Relaxed surfaces of TiWC2 (R-3m)

Miller indices refer to the conventional cell with roughly a = 3.0 Å, c = 31.6 Å. A slab's termination, or an adsorbate's site, needn't be the most stable one. Unless it was free, the lattice is the bulk crystal's, which may come from another functional.

A (1 0 -1 10) slab (24 C, 12 Ti and 12 W atoms), relaxed in r2SCAN:
48
Lattice="3.0006 0 0 0 13.5274 0 0 0 25.6137" pbc="T T F"
C 1.5 1.576 7.427
W 0 2.986 7.588
C 1.5 11.826 7.695
Ti 0 13.331 7.674
C 0 5.138 7.791
C 1.5 8.628 8.01
Ti 0 10.205 7.966
W 0 7.115 8.426
W 1.5 4.672 9.408
C 0 3.072 9.559
Ti 1.5 1.517 9.685
C 0 13.507 9.719
C 1.5 6.761 9.925
Ti 1.5 11.966 9.89
C 0 10.427 10.031
W 1.5 8.929 10.261
W 0 6.273 11.473
C 1.5 4.741 11.581
Ti 0 3.203 11.684
C 1.5 1.664 11.78
C 0 8.433 11.839
Ti 0 0.134 11.902
C 1.5 12.118 12.016
W 0 10.58 12.203
W 1.5 7.939 13.411
C 0 6.401 13.598
Ti 1.5 4.857 13.711
C 0 3.328 13.833
C 1.5 10.086 13.774
Ti 1.5 1.789 13.93
C 0 0.25 14.033
W 1.5 12.246 14.141
W 0 9.591 15.353
C 1.5 8.092 15.583
Ti 0 6.553 15.724
C 0 11.758 15.689
Ti 0 3.474 15.929
C 1.5 5.013 15.895
C 1.5 1.92 16.055
W 0 0.32 16.206
W 1.5 11.405 17.188
Ti 1.5 8.314 17.648
C 0 9.891 17.604
C 1.5 13.381 17.823
Ti 1.5 5.188 17.939
C 0 6.694 17.919
W 1.5 2.006 18.026
C 0 3.416 18.187

A (10-14) slab (20 C, 10 Ti and 10 W atoms), relaxed in r2SCAN:
40
Lattice="3.0006 0 0 0 10.953 0 0 0 27.1172" pbc="T T F"
W 0 4.061 7.709
C 1.5 5.529 7.747
Ti 0 6.98 8.281
C 1.5 8.45 8.59
C 1.5 2.95 8.673
Ti 0 9.883 9.095
C 1.5 0.428 9.411
W 0 1.894 9.841
W 1.5 4.855 9.907
C 0 6.355 10.262
Ti 1.5 7.824 10.702
C 0 3.834 11.123
C 0 9.297 11.075
Ti 1.5 10.766 11.526
C 0 1.29 11.904
W 1.5 2.772 12.323
W 0 5.7 12.335
C 1.5 7.182 12.745
Ti 0 8.662 13.15
C 1.5 4.654 13.559
C 1.5 10.131 13.559
Ti 0 0.647 13.967
C 1.5 2.127 14.372
W 0 3.609 14.782
W 1.5 6.537 14.794
C 0 8.019 15.214
Ti 1.5 9.495 15.591
C 0 0.012 16.042
C 0 5.475 15.994
Ti 1.5 1.485 16.415
C 0 2.954 16.855
W 1.5 4.454 17.21
W 0 7.414 17.277
C 1.5 8.881 17.706
Ti 0 10.379 18.022
C 1.5 6.359 18.444
C 1.5 0.859 18.528
Ti 0 2.329 18.836
C 1.5 3.78 19.37
W 0 5.248 19.408

A (10-17) slab (40 C, 20 Ti and 20 W atoms), relaxed in r2SCAN:
80
Lattice="6.0012 0 0 -1.5003 12.0303 0 0 0 25.9619" pbc="T T F"
C 1.502 1.547 7.597
C -0.001 4.949 8.178
C 3.001 4.947 8.185
W 1.5 3.322 8.403
W 4.503 3.578 8.431
Ti 1.503 6.507 8.383
Ti 4.501 6.548 8.41
C -0.002 8.066 8.415
C 3.002 8.06 8.4
Ti 1.49 9.586 8.618
Ti 4.511 9.595 8.624
C 3.001 11.277 8.552
C 0 11.122 8.685
W 0.018 0.642 8.861
W 2.983 0.644 8.861
C 0.001 2.718 9.74
C 3.001 2.719 9.74
W 0.013 4.794 10.439
W 2.985 4.796 10.441
C 1.5 6.334 10.452
C 4.501 6.331 10.467
Ti 0.002 7.863 10.604
Ti 2.998 7.877 10.588
C 1.503 9.398 10.676
C 4.498 9.401 10.68
Ti 0 10.938 10.848
Ti 3 10.921 10.877
C 0.007 0.415 10.962
C 2.993 0.415 10.962
W 1.5 1.986 11.139
W 4.501 1.956 11.099
C 1.501 4.043 11.895
C 4.5 4.038 11.895
W 1.499 6.125 12.629
W 4.502 6.121 12.622
C 0 7.663 12.727
C 3.001 7.66 12.703
Ti 1.5 9.194 12.854
Ti 4.501 9.194 12.853
C 0 10.715 12.996
C 3 10.727 12.966
Ti 0 0.217 13.109
Ti 3.001 0.217 13.108
C 4.501 1.748 13.235
C 1.5 1.751 13.259
W -0.001 3.29 13.34
W 3.001 3.286 13.333
C 0.001 5.372 14.067
C 3 5.368 14.067
W 3.001 7.425 14.823
W 0 7.454 14.863
C 1.508 8.996 15
C 4.493 8.996 15
Ti 0.001 10.52 15.085
Ti 3 10.504 15.114
C 0.003 0.01 15.282
C 2.998 0.013 15.286
Ti 1.503 1.534 15.374
Ti 4.499 1.548 15.358
C 0 3.08 15.495
C 3.001 3.076 15.51
W 1.516 4.615 15.521
W 4.488 4.617 15.523
C 1.5 6.692 16.222
C 4.5 6.693 16.222
W 1.518 8.767 17.101
W 4.483 8.769 17.1
C 3 10.319 17.277
Ti 4.491 11.846 17.338
Ti 1.511 11.855 17.344
C 0 10.164 17.41
C 4.503 1.345 17.547
W -0.002 5.833 17.531
C 1.499 1.351 17.562
Ti 0 2.863 17.552
Ti 2.998 2.903 17.579
W 3.001 6.089 17.559
C 1.499 4.464 17.777
C 4.501 4.462 17.784
C 2.998 7.864 18.365
